Relaxed structures: V8CrW3

In V8CrW3, every W atom was replaced by Fe or Mo. Each began in the structure of V8CrW3, and the atoms and the lattice relaxed within its symmetry.

V8CrW3 (C2/m), relaxed in PBEsol:
{"group": "C2/m", "cell": {"a": 8.633, "b": 6.011, "c": 6.606, "beta": 108.95}, "sites": [["Cr", "2b", 0, 0.5, 0], ["V", "4i", 0.1641, 0.5, 0.6586], ["V", "4i", 0.165, 0, 0.6581], ["V", "8j", 0.084, 0.2546, 0.3362], ["W", "2a", 0, 0, 0], ["W", "4e", 0.25, 0.25, 0]]}

V8CrFe3 (C2/m), held on the lattice of V8CrW3, spin-polarized, relaxed in PBEsol:
{"group": "C2/m", "cell": {"a": 8.633, "b": 6.01, "c": 6.606, "beta": 108.95}, "sites": [["Cr", "2b", 0, 0.5, 0], ["Fe", "2a", 0, 0, 0], ["Fe", "4e", 0.25, 0.25, 0], ["V", "4i", 0.1685, 0, 0.6754], ["V", "4i", 0.1698, 0.5, 0.6778], ["V", "8j", 0.0808, 0.253, 0.3234]]}
